Relaxed structures from a DFT study of butanal adsorbed on Ru(0001), with a quarter layer of O in hcp hollows (2×2)

They can include metastable forms and reference structures, such as a clean host or a free molecule. Learned potentials proposed many of the starting structures, and made any amorphous part.

A slab (C4H8O5Ru64), relaxed in r2SCAN+rVV10 with the first 32 atoms held:
81
Lattice="10.788 0 0 -5.394 9.3427 0 0 0 28" pbc="T T F"
Ru 0 1.557 5
Ru 2.697 1.557 5
Ru 5.394 1.557 5
Ru 8.091 1.557 5
Ru -1.349 3.893 5
Ru 1.349 3.893 5
Ru 4.045 3.893 5
Ru 6.743 3.893 5
Ru -2.697 6.229 5
Ru 0 6.229 5
Ru 2.697 6.229 5
Ru 5.394 6.229 5
Ru -4.045 8.564 5
Ru -1.349 8.564 5
Ru 1.349 8.564 5
Ru 4.045 8.564 5
Ru 1.349 0.779 7.126
Ru 4.045 0.779 7.126
Ru 6.743 0.779 7.126
Ru 9.44 0.779 7.126
Ru 0 3.114 7.126
Ru 2.697 3.114 7.126
Ru 5.394 3.114 7.126
Ru 8.091 3.114 7.126
Ru -1.349 5.45 7.126
Ru 1.349 5.45 7.126
Ru 4.045 5.45 7.126
Ru 6.743 5.45 7.126
Ru -2.697 7.786 7.126
Ru 0 7.786 7.126
Ru 2.697 7.786 7.126
Ru 5.394 7.786 7.126
Ru 0.002 1.557 9.227
Ru 5.406 1.559 9.194
Ru -2.691 6.219 9.229
Ru 2.701 6.223 9.209
Ru 2.714 1.529 9.272
Ru 8.102 1.526 9.262
Ru -1.318 3.906 9.266
Ru 1.322 3.909 9.268
Ru 4.072 3.899 9.274
Ru 6.717 3.912 9.262
Ru 0.008 6.199 9.274
Ru 5.4 6.197 9.271
Ru -4.017 8.578 9.255
Ru -1.371 8.586 9.273
Ru 1.372 8.574 9.267
Ru 4.017 8.578 9.265
Ru 2.693 3.117 11.295
Ru 8.087 3.113 11.258
Ru -0.012 3.206 11.345
Ru 5.411 3.206 11.346
Ru 0.008 7.78 11.27
Ru 5.366 7.773 11.254
Ru 1.401 0.706 11.375
Ru 4.02 0.748 11.426
Ru 6.829 0.731 11.351
Ru 9.352 0.73 11.354
Ru -1.265 5.404 11.36
Ru 1.266 5.406 11.361
Ru 4.127 5.404 11.355
Ru 6.662 5.403 11.359
Ru -2.737 7.859 11.376
Ru 2.688 7.87 11.359
O -0.064 1.589 12.492
O 5.511 1.618 12.518
O -2.688 6.167 12.498
O 2.7 6.218 12.5
O -3.287 9.012 13.095
H 3.22 3.138 13.155
C 3.335 0.271 13.396
H 1.565 2.515 13.68
H -1.362 8.846 13.764
C 2.59 2.699 13.997
C 3.266 1.4 14.408
H 4.293 1.61 14.718
H 2.133 4.691 14.712
C 2.615 3.779 15.068
H 2.737 1.009 15.289
H 3.64 4.025 15.352
H 2.085 3.434 15.958

A slab (C4H8O5Ru64), relaxed in r2SCAN+rVV10 with the first 32 atoms held:
81
Lattice="10.788 0 0 -5.394 9.3427 0 0 0 28" pbc="T T F"
Ru 0 1.557 5
Ru 2.697 1.557 5
Ru 5.394 1.557 5
Ru 8.091 1.557 5
Ru -1.349 3.893 5
Ru 1.349 3.893 5
Ru 4.045 3.893 5
Ru 6.743 3.893 5
Ru -2.697 6.229 5
Ru 0 6.229 5
Ru 2.697 6.229 5
Ru 5.394 6.229 5
Ru -4.045 8.564 5
Ru -1.349 8.564 5
Ru 1.349 8.564 5
Ru 4.045 8.564 5
Ru 1.349 0.779 7.126
Ru 4.045 0.779 7.126
Ru 6.743 0.779 7.126
Ru 9.44 0.779 7.126
Ru 0 3.114 7.126
Ru 2.697 3.114 7.126
Ru 5.394 3.114 7.126
Ru 8.091 3.114 7.126
Ru -1.349 5.45 7.126
Ru 1.349 5.45 7.126
Ru 4.045 5.45 7.126
Ru 6.743 5.45 7.126
Ru -2.697 7.786 7.126
Ru 0 7.786 7.126
Ru 2.697 7.786 7.126
Ru 5.394 7.786 7.126
Ru 0.006 1.555 9.214
Ru 5.402 1.554 9.213
Ru -2.689 6.223 9.214
Ru 2.704 6.225 9.216
Ru 2.704 1.529 9.271
Ru 8.095 1.529 9.272
Ru -1.32 3.903 9.273
Ru 1.323 3.907 9.271
Ru 4.073 3.903 9.274
Ru 6.718 3.908 9.271
Ru 0.005 6.198 9.273
Ru 5.399 6.2 9.269
Ru -4.019 8.573 9.269
Ru -1.372 8.58 9.268
Ru 1.376 8.575 9.273
Ru 4.023 8.578 9.265
Ru 2.695 3.115 11.267
Ru 8.092 3.115 11.267
Ru -0.001 7.784 11.267
Ru 5.401 7.79 11.298
Ru -2.682 7.873 11.35
Ru 1.44 0.742 11.35
Ru 3.972 0.736 11.363
Ru 6.826 0.731 11.363
Ru 9.359 0.746 11.352
Ru 0 3.198 11.37
Ru 5.395 3.2 11.363
Ru -1.266 5.402 11.37
Ru 1.27 5.405 11.367
Ru 4.125 5.389 11.357
Ru 6.673 5.396 11.356
Ru 2.684 7.874 11.354
O 0.007 1.533 12.508
O 5.401 1.552 12.5
O -2.703 6.235 12.503
O 2.709 6.228 12.49
O 5.247 7.771 13.4
H -3.924 8.769 14.08
C 5.907 8.269 14.308
H 3.104 8.889 14.341
H 3.934 6.727 15.347
C 2.974 8.655 15.401
H 1.971 8.241 15.519
C 5.448 8.201 15.716
C 4.03 7.671 15.89
H 8.413 0.252 15.958
H -5.215 9.203 16.147
H 6.189 7.581 16.243
H 3.871 7.449 16.948

A slab (C4H8O5Ru64), relaxed in r2SCAN+rVV10 with the first 32 atoms held:
81
Lattice="10.788 0 0 -5.394 9.3427 0 0 0 28" pbc="T T F"
Ru 0 1.557 5
Ru 2.697 1.557 5
Ru 5.394 1.557 5
Ru 8.091 1.557 5
Ru -1.349 3.893 5
Ru 1.349 3.893 5
Ru 4.045 3.893 5
Ru 6.743 3.893 5
Ru -2.697 6.229 5
Ru 0 6.229 5
Ru 2.697 6.229 5
Ru 5.394 6.229 5
Ru -4.045 8.564 5
Ru -1.349 8.564 5
Ru 1.349 8.564 5
Ru 4.045 8.564 5
Ru 1.349 0.779 7.126
Ru 4.045 0.779 7.126
Ru 6.743 0.779 7.126
Ru 9.44 0.779 7.126
Ru 0 3.114 7.126
Ru 2.697 3.114 7.126
Ru 5.394 3.114 7.126
Ru 8.091 3.114 7.126
Ru -1.349 5.45 7.126
Ru 1.349 5.45 7.126
Ru 4.045 5.45 7.126
Ru 6.743 5.45 7.126
Ru -2.697 7.786 7.126
Ru 0 7.786 7.126
Ru 2.697 7.786 7.126
Ru 5.394 7.786 7.126
Ru 0.007 1.552 9.213
Ru 5.401 1.553 9.216
Ru -2.692 6.225 9.214
Ru 2.706 6.225 9.214
Ru 2.702 1.528 9.274
Ru 8.096 1.528 9.275
Ru -1.321 3.901 9.271
Ru 1.323 3.905 9.267
Ru 4.075 3.905 9.273
Ru 6.717 3.908 9.27
Ru 0.006 6.202 9.269
Ru 5.399 6.199 9.273
Ru -4.019 8.575 9.272
Ru -1.372 8.577 9.265
Ru 1.376 8.575 9.269
Ru 4.021 8.578 9.271
Ru 2.698 3.117 11.267
Ru 8.089 3.116 11.267
Ru 1.281 5.394 11.349
Ru -0.001 7.778 11.299
Ru 5.394 7.784 11.267
Ru 1.431 0.73 11.362
Ru 3.962 0.746 11.354
Ru 6.835 0.74 11.358
Ru 9.366 0.736 11.364
Ru 0 3.2 11.363
Ru 5.394 3.205 11.366
Ru -1.271 5.389 11.35
Ru 4.128 5.403 11.37
Ru 6.67 5.409 11.37
Ru -2.709 7.872 11.351
Ru 2.708 7.873 11.356
O 5.4 1.548 12.489
O 0.008 1.554 12.5
O -2.672 6.234 12.507
O 2.688 6.231 12.503
O -0.082 7.912 13.405
H -0.02 6.005 14.053
C -0.14 7.073 14.299
H -2.274 8.993 14.352
H 5.355 0.219 15.377
C -2.167 9.216 15.416
H 2.974 0.925 15.554
C -0.359 7.467 15.712
C -0.753 8.926 15.907
H -2.903 8.617 15.959
H -1.106 6.778 16.128
H 0.574 7.215 16.24
H -0.669 9.168 16.97

A slab (C4H8O5Ru64), relaxed in r2SCAN+rVV10 with the first 32 atoms held:
81
Lattice="10.788 0 0 -5.394 9.3427 0 0 0 28" pbc="T T F"
Ru 0 1.557 5
Ru 2.697 1.557 5
Ru 5.394 1.557 5
Ru 8.091 1.557 5
Ru -1.349 3.893 5
Ru 1.349 3.893 5
Ru 4.045 3.893 5
Ru 6.743 3.893 5
Ru -2.697 6.229 5
Ru 0 6.229 5
Ru 2.697 6.229 5
Ru 5.394 6.229 5
Ru -4.045 8.564 5
Ru -1.349 8.564 5
Ru 1.349 8.564 5
Ru 4.045 8.564 5
Ru 1.349 0.779 7.126
Ru 4.045 0.779 7.126
Ru 6.743 0.779 7.126
Ru 9.44 0.779 7.126
Ru 0 3.114 7.126
Ru 2.697 3.114 7.126
Ru 5.394 3.114 7.126
Ru 8.091 3.114 7.126
Ru -1.349 5.45 7.126
Ru 1.349 5.45 7.126
Ru 4.045 5.45 7.126
Ru 6.743 5.45 7.126
Ru -2.697 7.786 7.126
Ru 0 7.786 7.126
Ru 2.697 7.786 7.126
Ru 5.394 7.786 7.126
Ru 0.006 1.554 9.213
Ru 5.402 1.554 9.215
Ru -2.69 6.224 9.215
Ru 2.705 6.224 9.215
Ru 2.7 1.529 9.271
Ru 8.097 1.53 9.272
Ru -1.321 3.904 9.274
Ru 1.324 3.907 9.271
Ru 4.075 3.904 9.273
Ru 6.717 3.907 9.27
Ru 0.005 6.2 9.269
Ru 5.4 6.198 9.273
Ru -4.019 8.576 9.271
Ru -1.371 8.576 9.267
Ru 1.374 8.574 9.267
Ru 4.022 8.579 9.269
Ru 3.964 0.747 11.349
Ru 2.699 3.116 11.267
Ru 8.09 3.115 11.267
Ru -0.006 7.791 11.299
Ru 5.394 7.785 11.267
Ru 1.432 0.731 11.364
Ru 6.834 0.742 11.352
Ru 9.366 0.736 11.361
Ru 0 3.2 11.363
Ru 5.394 3.198 11.37
Ru -1.269 5.392 11.358
Ru 1.278 5.394 11.355
Ru 4.133 5.4 11.367
Ru 6.669 5.407 11.368
Ru -2.709 7.872 11.351
Ru 2.712 7.875 11.352
O 5.402 1.533 12.508
O 0.007 1.552 12.501
O -2.678 6.233 12.503
O 2.698 6.23 12.489
O 0.177 7.811 13.401
H -1.474 8.747 14.083
H 2.228 9.241 14.239
C -0.484 8.314 14.306
H 1.677 7.031 15.324
C 2.412 9.057 15.302
H 3.46 8.769 15.401
C 0.018 8.34 15.701
H 7.663 0.66 15.832
C 1.49 7.972 15.846
H -0.201 9.337 16.107
H -0.637 7.66 16.267
H 1.702 7.798 16.904

A slab (C4H8O5Ru64), relaxed in rev-vdW-DF2 with the first 32 atoms held:
81
Lattice="10.8452 0 0 -5.4226 9.3922 0 0 0 28.1484" pbc="T T F"
Ru 0 1.565 5.027
Ru 2.711 1.565 5.027
Ru 5.423 1.565 5.027
Ru 8.134 1.565 5.027
Ru -1.356 3.914 5.027
Ru 1.356 3.914 5.027
Ru 4.066 3.914 5.027
Ru 6.779 3.914 5.027
Ru -2.711 6.262 5.027
Ru 0 6.262 5.027
Ru 2.711 6.262 5.027
Ru 5.423 6.262 5.027
Ru -4.066 8.609 5.027
Ru -1.356 8.609 5.027
Ru 1.356 8.609 5.027
Ru 4.066 8.609 5.027
Ru 1.356 0.783 7.164
Ru 4.066 0.783 7.164
Ru 6.779 0.783 7.164
Ru 9.49 0.783 7.164
Ru 0 3.131 7.164
Ru 2.711 3.131 7.164
Ru 5.423 3.131 7.164
Ru 8.134 3.131 7.164
Ru -1.356 5.479 7.164
Ru 1.356 5.479 7.164
Ru 4.066 5.479 7.164
Ru 6.779 5.479 7.164
Ru -2.711 7.827 7.164
Ru 0 7.827 7.164
Ru 2.711 7.827 7.164
Ru 5.423 7.827 7.164
Ru 5.434 1.567 9.245
Ru 2.728 1.538 9.32
Ru 8.144 1.537 9.309
Ru 0.003 1.564 9.279
Ru -1.327 3.925 9.313
Ru 1.331 3.929 9.316
Ru 4.092 3.919 9.322
Ru 6.755 3.931 9.31
Ru 0.007 6.235 9.32
Ru 5.428 6.232 9.318
Ru -2.706 6.252 9.28
Ru 2.715 6.256 9.26
Ru -4.042 8.623 9.303
Ru -1.377 8.63 9.321
Ru 1.377 8.619 9.313
Ru 4.041 8.623 9.312
Ru 8.131 3.129 11.32
Ru 0.009 7.821 11.331
Ru 5.393 7.813 11.316
Ru 1.409 0.711 11.436
Ru 6.865 0.735 11.41
Ru 9.406 0.735 11.414
Ru 2.708 3.134 11.355
Ru -0.012 3.221 11.406
Ru 5.439 3.22 11.406
Ru -1.272 5.434 11.418
Ru 1.274 5.437 11.42
Ru 4.147 5.433 11.414
Ru 6.7 5.434 11.418
Ru -2.752 7.898 11.434
Ru 2.703 7.909 11.418
Ru 4.043 0.753 11.486
O -0.061 1.599 12.56
O 5.542 1.627 12.583
O -2.701 6.198 12.564
O 2.714 6.25 12.567
H 3.177 3.133 13.248
O -3.295 9.058 13.162
C 3.363 0.266 13.467
H -1.359 8.877 13.824
H 1.553 2.495 13.853
C 2.598 2.682 14.13
C 3.304 1.383 14.498
H 4.346 1.6 14.785
H 2.188 4.685 14.875
C 2.673 3.757 15.21
H 2.804 0.966 15.395
H 3.717 3.989 15.468
H 2.162 3.41 16.121

A slab (C4H8O5Ru64), relaxed in vdW-DF2 with the first 32 atoms held:
81
Lattice="11.1785 0 0 -5.5893 9.6809 0 0 0 29.0136" pbc="T T F"
Ru 0 1.613 5.181
Ru 2.795 1.613 5.181
Ru 5.589 1.613 5.181
Ru 8.384 1.613 5.181
Ru -1.398 4.034 5.181
Ru 1.398 4.034 5.181
Ru 4.191 4.034 5.181
Ru 6.987 4.034 5.181
Ru -2.795 6.455 5.181
Ru 0 6.455 5.181
Ru 2.795 6.455 5.181
Ru 5.589 6.455 5.181
Ru -4.191 8.874 5.181
Ru -1.398 8.874 5.181
Ru 1.398 8.874 5.181
Ru 4.191 8.874 5.181
Ru 1.398 0.807 7.384
Ru 4.191 0.807 7.384
Ru 6.987 0.807 7.384
Ru 9.782 0.807 7.384
Ru 0 3.227 7.384
Ru 2.795 3.227 7.384
Ru 5.589 3.227 7.384
Ru 8.384 3.227 7.384
Ru -1.398 5.647 7.384
Ru 1.398 5.647 7.384
Ru 4.191 5.647 7.384
Ru 6.987 5.647 7.384
Ru -2.795 8.068 7.384
Ru 0 8.068 7.384
Ru 2.795 8.068 7.384
Ru 5.589 8.068 7.384
Ru 5.598 1.614 9.524
Ru 2.798 6.449 9.535
Ru 0.004 1.611 9.562
Ru 2.815 1.581 9.608
Ru 8.396 1.579 9.597
Ru -1.363 4.049 9.6
Ru 4.222 4.042 9.611
Ru 1.368 4.055 9.603
Ru 6.958 4.055 9.596
Ru -2.789 6.446 9.563
Ru 0.008 6.42 9.608
Ru 5.593 6.418 9.607
Ru -4.162 8.89 9.589
Ru -1.423 8.9 9.609
Ru 1.424 8.886 9.603
Ru 4.159 8.891 9.6
Ru 2.792 3.234 11.681
Ru 8.381 3.226 11.656
Ru 0.011 8.062 11.668
Ru 5.556 8.053 11.655
Ru 1.459 0.729 11.785
Ru 7.086 0.753 11.767
Ru 9.683 0.752 11.77
Ru -0.009 3.333 11.759
Ru 5.602 3.332 11.763
Ru -1.301 5.595 11.773
Ru 1.301 5.597 11.777
Ru 4.286 5.59 11.772
Ru 6.893 5.593 11.773
Ru -2.84 8.146 11.782
Ru 2.786 8.166 11.774
Ru 4.16 0.774 11.859
O -0.062 1.653 12.902
O 5.716 1.681 12.935
O -2.784 6.383 12.907
O 2.796 6.441 12.909
O -3.359 9.347 13.584
H 2.914 3.085 13.79
C 3.468 0.256 13.911
H -1.41 9.159 14.216
H 1.528 2.338 14.612
C 2.578 2.603 14.744
C 3.433 1.349 14.983
H 4.472 1.64 15.165
H 2.14 4.555 15.613
C 2.734 3.668 15.843
H 3.072 0.867 15.904
H 3.778 3.976 15.946
H 2.4 3.273 16.806
